Relaxed structures from a DFT study of interstitial H near the interface of amorphous HfO2 on amorphous InGaZnO4

They can include metastable forms and reference structures, such as a clean host or a free molecule. Learned potentials proposed many of the starting structures, and made any amorphous part.

A periodic cell (Ga20HHf40In20O160Zn20, charge -1), relaxed in r2SCAN:
261
Lattice="11 0 0 0 11 0 0 0 26.3517" pbc="T T T"
O 7.893 1.052 0.058
H 1.339 6.992 0.117
O 6.13 8.37 0.063
O 4.373 5.714 0.406
In 1.645 8.953 0.42
O 5.143 0.118 0.48
O 3.58 8.322 0.642
Ga 0.913 4.364 0.735
In 9.557 2.207 0.872
Zn 5.197 2.049 0.983
O 10.414 5.627 1
O 10.742 8.091 1.342
O 7.566 9.806 1.53
O 7.144 5.369 1.646
Zn 6.911 7.422 1.566
In 1.911 1.02 1.804
In 4.889 9.586 1.838
O 0.768 10.29 1.823
In 9.601 9.697 1.943
Zn 7.231 0.643 2.026
O 0.719 2.808 1.962
O 1.828 5.298 2.117
In 3.589 6.596 2.144
O 3.648 2.16 2.219
Ga 8.932 5.522 2.295
O 6.582 2.438 2.374
Ga 0.531 6.744 2.404
O 8.576 7.385 2.493
O 9.241 0.873 2.638
O 9.197 3.67 2.663
O 5.307 7.725 2.781
O 3.217 10.439 2.847
Zn 6.127 4.224 2.865
O 1.917 7.88 2.887
Zn 2.94 3.751 2.967
O 5.849 10.879 3.417
O 4.485 4.903 3.5
Ga 1.611 9.645 3.552
Zn 4.209 0.933 3.721
O 10.444 5.939 3.709
Zn 8.097 2.472 3.844
In 0.099 3.86 3.769
O 10.222 9.346 3.988
O 1.209 0.603 4.092
In 10.175 0.417 4.614
O 7.596 5.948 4.584
In 9.051 7.609 4.559
O 1.966 3.916 4.662
In 5.729 7.136 4.732
Ga 6.816 10.367 4.862
O 3.582 6.824 4.952
O 6.751 3.224 5.09
O 7.201 8.628 5.065
O 8.146 0.674 5.243
O 10.188 2.65 5.192
O 3.719 1.703 5.414
O 1.992 9.388 5.413
In 3.586 4.817 5.589
Ga 7.196 4.783 5.931
In 1.988 0.63 6.083
Zn 5.4 2.14 6.085
Ga 2.949 8.008 6.159
O 5.953 0.084 6.351
O 5.563 5.581 6.35
O 9.862 7.543 6.508
O 10.947 10.771 6.521
O 4.699 8.462 6.74
Zn 0.34 8.82 6.753
Ga 10.619 3.077 6.933
Ga 7.716 0.989 7.087
O 8.284 4.907 7.424
O 1.772 7.453 7.444
O 0.027 4.788 7.451
Ga 4.842 10.138 7.477
O 0.979 1.95 7.613
O 3.215 4.496 7.617
Ga 9.708 6.115 7.603
O 6.436 2.244 7.731
Zn 5.535 6.972 7.729
O 3.098 10.709 7.693
O 9.172 2.187 7.76
Zn 1.69 5.63 8.127
O 8.435 10.623 8.1
In 10.383 0.424 8.455
O 7.179 7.274 8.686
In 7.784 3.465 8.935
O 0.556 9.56 8.851
O 5.709 10.403 9.056
Zn 2.015 2.302 9.156
Ga 4.176 4.54 9.273
O 4.493 6.443 9.267
O 10.229 6.692 9.342
In 7.537 9.196 9.258
Ga 2.341 9.998 9.252
Zn 5.492 1.392 9.441
O 3.924 2.678 9.554
O 6.079 4.476 10.019
O 3.611 8.906 9.996
O 2.38 5.405 10.13
Ga 10.869 8.351 10.078
O 2.14 0.477 10.277
O 7.164 1.958 10.291
O 10.081 0.963 10.424
Ga 3.135 7.146 10.547
O 9.006 3.976 10.593
In 6.315 6.591 10.555
O 9.245 9.057 10.612
Ga 9.617 5.699 10.789
O 1.336 2.767 10.946
O 1.37 7.91 11.07
O 6.463 8.767 11.087
Ga 4.9 9.845 11.084
O 5.049 0.671 11.309
In 8.301 0.639 11.363
Zn 0.645 0.622 11.56
In 3.38 1.84 11.565
O 8.168 6.441 11.624
Zn 6.748 3.332 11.707
Ga 1.698 4.416 11.653
O 10.989 5.22 11.908
O 4.531 6.748 11.883
O 3.493 3.916 12.143
In 9.858 3.224 12.438
O 0.264 9.951 12.547
In 8.567 8.45 12.561
O 4.209 9.412 12.765
O 7.928 2.164 12.887
Ga 4.46 5.227 12.887
Ga 1.049 8.331 12.956
O 8.029 10.496 13.024
O 6.184 4.529 13.137
O 10.781 1.56 13.195
O 2.633 1.011 13.313
O 2.006 6.694 13.43
O 10.38 7.49 13.359
Zn 5.505 8.254 13.466
O 1.178 3.921 13.585
Zn 7.756 5.787 13.707
O 7.2 7.62 13.844
O 9.387 4.6 13.975
Zn 10.299 10.72 13.961
Hf 0.219 5.728 14.122
Zn 3.283 10.325 14.145
Hf 1.438 2.127 14.463
Hf 7.424 0.965 14.618
O 4.259 5.521 14.714
O 1.847 8.863 14.719
O 5.658 2.258 15.057
Hf 2.988 7.145 15.252
O 4.71 8.223 15.307
Hf 5.671 4.236 15.396
O 8.98 10.879 15.372
O 0.683 0.323 15.499
O 8.433 2.353 15.712
O 7.349 5.196 15.659
O 6.097 10.828 15.71
O 2.891 2.628 15.832
O 1.648 5.663 15.809
O 0.09 2.799 15.914
O 10.197 6.017 15.902
O 3.352 10.744 16.041
Hf 9.2 4.262 16.185
Hf 4.537 1.264 16.52
Hf 10.01 1.158 16.563
Hf 1.321 9.747 16.71
Hf 5.859 9.031 16.761
O 7.535 8.036 16.911
O 2.41 7.862 17.118
O 10.816 8.265 17.107
O 5.388 4.278 17.325
Hf 0.607 6.418 17.433
Hf 1.785 3.361 17.473
O 10.9 4.342 17.64
O 10.515 10.609 17.795
O 8.319 4.609 17.941
O 5.108 7.403 17.89
O 5.875 1.473 18.018
Hf 6.772 6.108 18.136
Hf 9.057 8.752 18.127
O 3.489 2.279 18.249
O 9.343 1.967 18.29
O 2.275 10.276 18.335
O 2.13 5.156 18.532
O 5.123 9.924 18.494
O 7.976 10.399 18.522
O 1.04 1.991 18.644
Hf 3.565 8.505 19.003
Hf 5.244 3.214 19.147
O 8.141 7.186 19.19
Hf 9.855 3.753 19.292
O 10.606 6.155 19.294
Hf 9.713 0.399 19.637
Hf 6.34 0.255 19.73
Hf 2.583 0.844 19.68
O 5.869 5.296 19.683
O 1.684 7.787 19.67
O 10.004 9.004 19.946
O 6.868 2.503 20.155
O 4.585 1.268 20.353
Hf 1.404 5.779 20.356
O 8.652 4.759 20.5
O 0.565 0.173 20.597
O 4.286 7.595 20.633
O 3.029 9.93 20.599
O 9.739 2.185 20.747
O 0.439 4.048 20.699
O 4.192 3.829 20.77
O 8.133 0.172 20.89
Hf 9.283 6.66 20.904
Hf 0.82 9.13 21.042
O 2.3 2.015 21.364
O 6.014 9.928 21.417
Hf 4.707 5.725 21.578
Hf 7.56 3.548 21.736
O 0.184 7.039 21.723
O 7.96 7.828 21.841
Hf 0.415 2.241 21.878
O 2.571 5.927 21.959
Hf 4.221 9.232 22.247
Hf 4.157 2.333 22.316
O 6.547 5.211 22.268
Hf 7.948 9.781 22.371
O 2.111 8.685 22.588
O 10.101 9.594 22.551
O 4.037 0.231 22.834
O 8.978 5.62 22.809
O 6.192 2.414 22.864
O 5.139 7.376 23.052
O 8.745 2.899 23.235
O 4.198 4.295 23.179
O 0.648 0.834 23.447
Hf 1.571 6.95 23.441
O 0.441 3.416 23.497
Hf 7.305 6.728 23.555
O 8.515 0.141 23.979
O 7.261 8.771 24.068
O 3.298 2.158 24.269
Hf 9.729 4.439 24.325
Hf 10.425 10.438 24.392
O 0.122 6.004 24.514
O 4.027 9.256 24.46
O 6.113 0.316 24.587
Hf 7.354 1.958 24.555
O 3.036 6.321 24.623
Hf 4.1 0.227 24.882
O 5.96 5.847 24.879
O 0.598 8.698 24.862
Hf 1.23 2.083 25.008
Hf 4.011 4.35 25.147
O 8.602 6.35 25.222
Hf 4.632 7.423 25.284
O 8.282 3.575 25.602
O 5.582 3.089 25.736
O 9.285 9.275 25.839
Hf 7.299 10.007 25.763
O 10.763 0.873 25.896
O 10.783 3.414 25.914
Hf 10.268 7.298 25.873
O 2.296 3.703 26.025
O 2.374 0.487 26.076
Zn 6.858 4.752 26.21

A periodic cell (Ga20HHf40In20O160Zn20, charge -1), relaxed in r2SCAN:
261
Lattice="11 0 0 0 11 0 0 0 26.3517" pbc="T T T"
O 7.871 1.039 0.073
O 6.075 8.388 0.089
In 1.759 9.427 0.269
O 4.355 5.745 0.438
O 5.223 0.093 0.483
Ga 0.877 4.365 0.688
O 3.459 8.333 0.699
In 9.559 2.118 0.886
Zn 5.203 2.034 1.008
O 10.421 5.617 0.989
O 0.283 7.992 0.972
Zn 7.009 7.53 1.584
O 7.603 9.773 1.566
O 7.199 5.45 1.669
In 4.877 9.592 1.845
In 9.71 9.588 1.835
O 0.77 10.333 1.897
In 1.925 1.104 1.979
O 0.783 2.888 2.01
O 1.871 5.379 1.979
Zn 7.26 0.611 2.057
In 3.62 6.657 2.2
O 3.712 2.204 2.298
Ga 8.992 5.513 2.285
O 8.827 7.471 2.299
O 6.627 2.444 2.361
Ga 0.617 6.771 2.372
O 9.26 0.86 2.645
O 9.226 3.669 2.679
Zn 6.149 4.235 2.797
O 5.379 7.759 2.783
Zn 2.95 3.844 2.891
O 3.231 10.456 2.881
O 1.933 7.829 3.111
O 5.869 10.886 3.43
O 4.535 4.935 3.478
Ga 1.624 9.62 3.579
O 10.482 5.966 3.663
Zn 4.257 0.954 3.767
Zn 8.115 2.477 3.835
In 0.115 3.882 3.8
O 10.323 9.325 3.923
O 1.24 0.652 4.127
O 7.697 5.982 4.517
In 9.152 7.621 4.515
In 10.203 0.408 4.59
O 2.011 4.022 4.606
In 5.804 7.17 4.733
Ga 6.862 10.377 4.86
O 3.679 6.846 4.959
O 7.301 8.644 5.002
O 6.798 3.244 5.096
O 8.187 0.68 5.244
O 10.227 2.656 5.211
O 2.053 9.436 5.449
O 3.748 1.733 5.451
In 3.664 4.826 5.556
Ga 7.287 4.814 5.882
In 2.022 0.635 6.111
Zn 5.437 2.173 6.101
Ga 3.006 8.026 6.145
O 5.994 0.088 6.35
O 5.662 5.617 6.315
O 9.925 7.537 6.486
O 10.962 10.761 6.509
O 4.759 8.481 6.74
Zn 0.396 8.818 6.771
Ga 10.644 3.073 6.952
Ga 7.746 0.988 7.09
O 0.084 4.784 7.449
O 8.347 4.907 7.398
O 1.832 7.45 7.426
Ga 4.883 10.152 7.488
O 1.002 1.939 7.63
O 3.299 4.508 7.585
Ga 9.769 6.115 7.593
O 6.467 2.241 7.742
Zn 5.569 6.971 7.728
O 3.144 10.728 7.722
O 9.198 2.182 7.773
Zn 1.757 5.622 8.096
O 8.46 10.609 8.091
In 10.403 0.408 8.451
O 7.209 7.272 8.693
O 0.594 9.549 8.85
In 7.807 3.473 8.931
O 5.747 10.41 9.069
Zn 2.03 2.285 9.179
Ga 4.211 4.535 9.267
O 4.521 6.445 9.262
O 10.259 6.69 9.338
In 7.565 9.194 9.268
Ga 2.377 9.998 9.265
Zn 5.513 1.396 9.456
O 3.939 2.678 9.563
O 6.105 4.475 10.012
O 3.642 8.904 10.011
O 2.409 5.394 10.115
Ga 10.899 8.345 10.083
O 2.157 0.468 10.299
O 7.19 1.962 10.298
O 10.102 0.934 10.423
Ga 3.159 7.138 10.543
O 9.043 3.968 10.581
In 6.335 6.591 10.56
O 9.273 9.041 10.616
Ga 9.64 5.694 10.782
O 1.342 2.762 10.956
O 1.396 7.897 11.078
O 6.49 8.764 11.096
Ga 4.927 9.842 11.105
O 5.066 0.671 11.321
In 8.322 0.638 11.375
Zn 0.656 0.591 11.572
In 3.392 1.835 11.584
Ga 1.71 4.415 11.647
O 8.188 6.428 11.621
Zn 6.763 3.318 11.717
O 0.009 5.223 11.909
O 4.545 6.739 11.881
O 3.494 3.911 12.157
In 9.884 3.216 12.438
In 8.581 8.434 12.562
O 0.273 9.926 12.563
O 4.238 9.41 12.785
O 7.944 2.154 12.898
Ga 4.467 5.223 12.891
Ga 1.057 8.305 12.969
O 8.051 10.483 13.03
O 6.188 4.516 13.136
O 10.781 1.533 13.191
O 2.637 0.989 13.321
O 2.012 6.669 13.446
O 10.388 7.471 13.374
Zn 5.518 8.245 13.495
O 1.164 3.895 13.584
Zn 7.766 5.768 13.712
O 7.213 7.598 13.842
O 9.389 4.581 13.976
Zn 10.297 10.7 13.972
Hf 0.218 5.703 14.135
Zn 3.286 10.303 14.161
Hf 1.431 2.103 14.465
Hf 7.43 0.946 14.631
O 4.262 5.504 14.718
O 1.853 8.839 14.732
O 5.658 2.237 15.055
Hf 2.985 7.116 15.273
O 4.705 8.202 15.323
Hf 5.668 4.214 15.396
O 8.985 10.865 15.389
O 0.683 0.3 15.514
O 8.431 2.333 15.73
O 7.344 5.173 15.664
O 6.099 10.808 15.722
O 2.885 2.612 15.828
O 1.639 5.631 15.823
O 0.085 2.781 15.912
O 10.188 5.989 15.913
O 3.358 10.722 16.058
Hf 9.185 4.241 16.201
Hf 4.526 1.254 16.519
Hf 10.014 1.141 16.589
Hf 1.301 9.712 16.72
Hf 5.838 9.019 16.784
O 7.505 8.008 16.914
O 2.393 7.829 17.131
O 10.802 8.235 17.105
O 5.373 4.25 17.324
Hf 0.588 6.389 17.45
Hf 1.763 3.337 17.465
O 10.871 4.302 17.657
O 10.486 10.571 17.807
O 5.079 7.378 17.905
O 5.843 1.446 18.031
O 8.294 4.582 17.961
Hf 6.738 6.08 18.145
Hf 9.035 8.722 18.125
O 9.315 1.931 18.311
O 3.463 2.269 18.253
O 2.262 10.23 18.344
O 2.104 5.125 18.54
O 5.094 9.889 18.528
O 7.943 10.356 18.536
O 1.02 1.929 18.591
Hf 3.537 8.467 19.022
Hf 5.204 3.195 19.152
O 8.101 7.16 19.195
Hf 9.819 3.727 19.314
O 10.565 6.115 19.296
Hf 6.287 0.219 19.748
Hf 9.667 0.357 19.656
Hf 2.541 0.815 19.673
O 5.835 5.265 19.688
O 1.656 7.746 19.677
O 9.988 8.937 19.936
O 6.826 2.49 20.162
O 4.543 1.247 20.36
Hf 1.365 5.735 20.366
O 0.549 0.145 20.573
O 8.637 4.737 20.554
O 2.97 9.896 20.628
O 0.413 3.996 20.701
O 4.252 7.57 20.662
O 9.715 2.139 20.754
O 4.158 3.817 20.785
O 8.066 0.16 20.892
Hf 9.236 6.659 20.907
Hf 0.804 9.104 21.048
O 2.26 1.99 21.355
O 5.961 9.909 21.452
Hf 4.642 5.71 21.602
Hf 7.49 3.528 21.739
O 0.133 6.989 21.711
Hf 0.379 2.182 21.894
O 7.917 7.827 21.859
O 2.517 5.894 21.968
Hf 4.104 2.323 22.319
O 6.506 5.21 22.273
Hf 4.158 9.22 22.289
O 10.038 9.704 22.434
Hf 7.906 9.786 22.395
O 2.058 8.63 22.633
O 4.008 0.222 22.85
O 6.136 2.408 22.885
O 8.965 5.642 22.885
O 5.098 7.394 23.097
O 8.694 2.851 23.215
O 4.147 4.302 23.208
O 0.632 0.788 23.466
O 0.383 3.361 23.511
Hf 1.405 6.883 23.465
Hf 7.239 6.719 23.561
O 8.52 0.093 24.041
O 7.32 8.742 24.129
O 3.242 2.132 24.238
Hf 9.7 4.355 24.33
O 0.048 8.248 24.392
Hf 10.445 10.317 24.352
O 4.019 9.3 24.52
O 6.112 0.29 24.563
Hf 7.328 1.949 24.562
O 0.135 5.798 24.75
O 2.914 6.406 24.693
Hf 4.123 0.279 24.895
O 5.856 5.825 24.877
Hf 1.212 2.031 25.047
H 1.432 9.875 24.987
Hf 4.012 4.362 25.178
O 8.424 6.281 25.294
Hf 4.557 7.433 25.319
O 8.228 3.557 25.589
O 5.532 3.046 25.734
Hf 10.097 7.232 25.826
Hf 7.282 10.018 25.797
O 10.789 0.78 25.917
O 10.733 3.318 25.956
O 2.257 3.724 25.98
O 9.318 9.288 25.987
Zn 6.914 4.864 26.2
O 2.507 0.703 26.265

A periodic cell (Ga20HHf40In20O160Zn20, charge -1), relaxed in r2SCAN:
261
Lattice="11 0 0 0 11 0 0 0 26.3517" pbc="T T T"
O 7.908 1.056 0.074
O 6.049 8.418 0.102
In 1.679 9.315 0.297
Ga 1.064 4.797 0.421
O 5.124 0.113 0.477
O 4.289 5.76 0.45
O 3.418 8.295 0.673
In 9.654 2.285 0.938
Zn 5.192 2.038 0.989
O 10.215 5.73 0.993
O 0.077 8.062 1.185
O 7.612 9.801 1.523
Zn 6.937 7.572 1.638
O 7.126 5.501 1.683
In 4.811 9.591 1.83
In 1.863 1.054 1.93
In 9.655 9.58 1.918
O 0.701 10.338 1.873
Zn 7.27 0.65 2.027
O 0.61 2.694 1.993
O 3.645 2.151 2.228
O 1.729 5.261 2.173
In 3.54 6.612 2.238
O 6.554 2.452 2.369
Ga 8.903 5.583 2.356
Ga 0.528 6.765 2.462
O 8.682 7.532 2.471
O 9.197 0.909 2.689
O 9.155 3.724 2.675
Zn 6.093 4.249 2.766
O 5.287 7.764 2.803
Zn 2.909 3.753 2.926
O 3.171 10.431 2.864
O 1.903 7.825 3.094
O 5.848 10.875 3.393
O 4.464 4.899 3.466
Ga 1.553 9.618 3.607
Zn 4.216 0.93 3.729
In 0.111 3.866 3.699
O 10.406 5.966 3.728
Zn 8.095 2.486 3.824
O 10.327 9.336 3.983
O 1.224 0.596 4.14
O 7.63 5.984 4.544
In 10.179 0.447 4.602
In 9.089 7.647 4.595
O 1.969 3.907 4.652
In 5.746 7.165 4.751
Ga 6.816 10.386 4.85
O 3.616 6.804 4.973
O 6.784 3.219 5.103
O 7.229 8.65 5.052
O 10.209 2.674 5.174
O 8.158 0.654 5.267
O 3.735 1.712 5.42
O 2.014 9.401 5.47
In 3.606 4.783 5.569
Ga 7.239 4.796 5.89
In 2.003 0.636 6.111
Zn 5.421 2.148 6.086
Ga 2.962 7.992 6.165
O 5.95 0.081 6.347
O 5.604 5.584 6.325
O 9.883 7.564 6.54
O 10.939 10.783 6.526
O 4.72 8.454 6.74
Zn 0.37 8.838 6.781
Ga 10.637 3.083 6.911
Ga 7.729 0.986 7.093
O 8.306 4.917 7.404
O 0.048 4.787 7.462
O 1.797 7.444 7.464
Ga 4.854 10.131 7.48
O 0.991 1.958 7.622
O 3.253 4.492 7.608
Ga 9.734 6.113 7.61
O 6.445 2.233 7.74
Zn 5.546 6.95 7.728
O 3.121 10.724 7.72
O 9.187 2.195 7.752
Zn 1.719 5.615 8.119
O 8.44 10.634 8.13
In 10.39 0.437 8.459
O 7.186 7.267 8.691
In 7.796 3.468 8.921
O 0.57 9.564 8.859
O 5.72 10.393 9.062
Zn 2.021 2.297 9.171
Ga 4.193 4.53 9.272
O 4.502 6.438 9.268
In 7.546 9.188 9.263
Ga 2.357 9.998 9.265
Zn 5.503 1.385 9.443
O 10.235 6.692 9.352
O 3.931 2.672 9.566
O 6.091 4.474 10.014
O 3.621 8.9 10.008
O 2.393 5.393 10.132
Ga 10.879 8.35 10.082
O 2.152 0.472 10.296
O 7.175 1.962 10.29
O 10.089 0.964 10.433
Ga 3.141 7.137 10.545
O 9.009 3.974 10.592
In 6.321 6.587 10.558
O 9.254 9.052 10.619
Ga 9.624 5.695 10.794
O 1.338 2.76 10.959
O 1.377 7.9 11.076
O 6.475 8.76 11.098
Ga 4.912 9.838 11.092
O 5.065 0.664 11.315
In 8.301 0.632 11.359
Zn 0.651 0.615 11.568
In 3.394 1.832 11.576
O 8.172 6.433 11.631
Zn 6.762 3.33 11.704
Ga 1.706 4.41 11.657
O 10.995 5.211 11.914
O 4.537 6.741 11.886
O 3.497 3.906 12.155
In 9.867 3.213 12.432
In 8.567 8.442 12.562
O 0.274 9.944 12.555
O 4.22 9.409 12.775
O 7.935 2.156 12.89
Ga 4.466 5.219 12.889
Ga 1.052 8.32 12.96
O 8.044 10.492 13.027
O 6.189 4.518 13.139
O 10.786 1.553 13.205
O 2.647 1.005 13.326
O 2.008 6.684 13.439
O 10.383 7.481 13.365
Zn 5.508 8.242 13.472
O 1.182 3.913 13.593
Zn 7.761 5.777 13.707
O 7.205 7.611 13.852
O 9.391 4.586 13.977
Zn 10.294 10.712 13.959
Hf 0.218 5.716 14.126
Zn 3.287 10.314 14.154
Hf 1.442 2.119 14.467
Hf 7.429 0.958 14.619
O 4.261 5.511 14.718
O 1.849 8.852 14.727
O 5.662 2.248 15.062
Hf 2.987 7.131 15.259
O 4.708 8.212 15.314
Hf 5.67 4.226 15.399
O 8.982 10.871 15.378
O 0.685 0.312 15.507
O 8.438 2.344 15.717
O 7.349 5.184 15.659
O 6.102 10.819 15.718
O 2.893 2.619 15.841
O 1.645 5.65 15.819
O 0.1 2.788 15.927
O 10.195 6.005 15.908
O 3.359 10.732 16.053
Hf 9.193 4.254 16.19
Hf 4.539 1.256 16.526
Hf 10.013 1.149 16.569
Hf 1.311 9.731 16.711
Hf 5.853 9.024 16.766
O 7.524 8.02 16.922
O 2.404 7.848 17.123
O 10.807 8.251 17.116
O 5.391 4.265 17.331
Hf 0.598 6.404 17.439
Hf 1.775 3.346 17.477
O 10.886 4.325 17.655
O 10.504 10.595 17.798
O 8.306 4.598 17.947
O 5.097 7.392 17.896
O 5.874 1.462 18.031
Hf 6.755 6.095 18.146
Hf 9.046 8.738 18.133
O 9.332 1.949 18.299
O 3.486 2.267 18.256
O 2.261 10.257 18.341
O 2.114 5.141 18.543
O 5.114 9.912 18.503
O 7.963 10.383 18.531
O 1.037 1.97 18.645
Hf 3.555 8.49 19.003
Hf 5.24 3.202 19.157
O 8.122 7.179 19.209
Hf 9.832 3.731 19.301
O 10.579 6.145 19.299
Hf 9.697 0.378 19.644
Hf 6.331 0.237 19.741
Hf 2.583 0.831 19.675
O 5.843 5.286 19.689
O 1.671 7.771 19.666
O 9.988 9.016 19.951
O 6.86 2.504 20.177
O 4.581 1.255 20.36
Hf 1.37 5.76 20.359
O 8.626 4.738 20.504
O 0.555 0.164 20.608
O 4.269 7.581 20.642
O 3.027 9.916 20.596
O 0.418 4.027 20.714
O 9.734 2.159 20.76
O 4.175 3.81 20.78
O 8.121 0.155 20.905
Hf 9.252 6.635 20.915
Hf 0.81 9.117 21.022
O 2.296 1.994 21.363
O 6.007 9.903 21.427
Hf 4.655 5.705 21.579
O 0.153 7.038 21.707
Hf 7.532 3.55 21.771
Hf 0.414 2.195 21.877
O 7.952 7.82 21.868
O 2.538 5.923 21.958
Hf 4.208 9.214 22.25
Hf 4.147 2.312 22.325
O 6.483 5.198 22.28
Hf 7.931 9.777 22.398
O 2.089 8.688 22.578
O 10.096 9.581 22.576
O 4.056 0.204 22.829
O 8.886 5.565 22.819
O 6.169 2.41 22.884
O 5.121 7.373 23.069
O 4.153 4.268 23.201
O 8.709 2.868 23.271
Hf 1.536 6.971 23.435
O 0.65 0.823 23.466
O 0.422 3.389 23.506
Hf 7.221 6.732 23.544
O 8.518 0.105 24.016
O 7.241 8.766 24.096
O 3.27 2.088 24.274
Hf 9.722 4.392 24.305
O 10.973 6.081 24.393
Hf 10.423 10.443 24.384
O 3.966 9.248 24.49
O 6.116 0.305 24.593
Hf 7.313 1.986 24.628
O 2.999 6.331 24.604
Hf 4.104 0.221 24.875
O 5.88 5.824 24.918
O 0.641 8.647 24.903
Hf 1.233 2.131 25.044
Hf 4.096 4.35 25.177
O 8.468 6.367 25.245
Hf 4.554 7.423 25.349
O 5.614 3.038 25.712
O 8.323 3.585 25.651
Hf 7.298 10.021 25.78
O 10.745 0.945 25.878
O 10.881 3.57 25.933
Hf 10.184 7.256 25.865
O 9.304 9.241 25.874
O 2.344 0.377 26.106
O 2.402 3.648 26.066
Zn 7.067 4.96 26.199
H 1.338 6.283 26.278
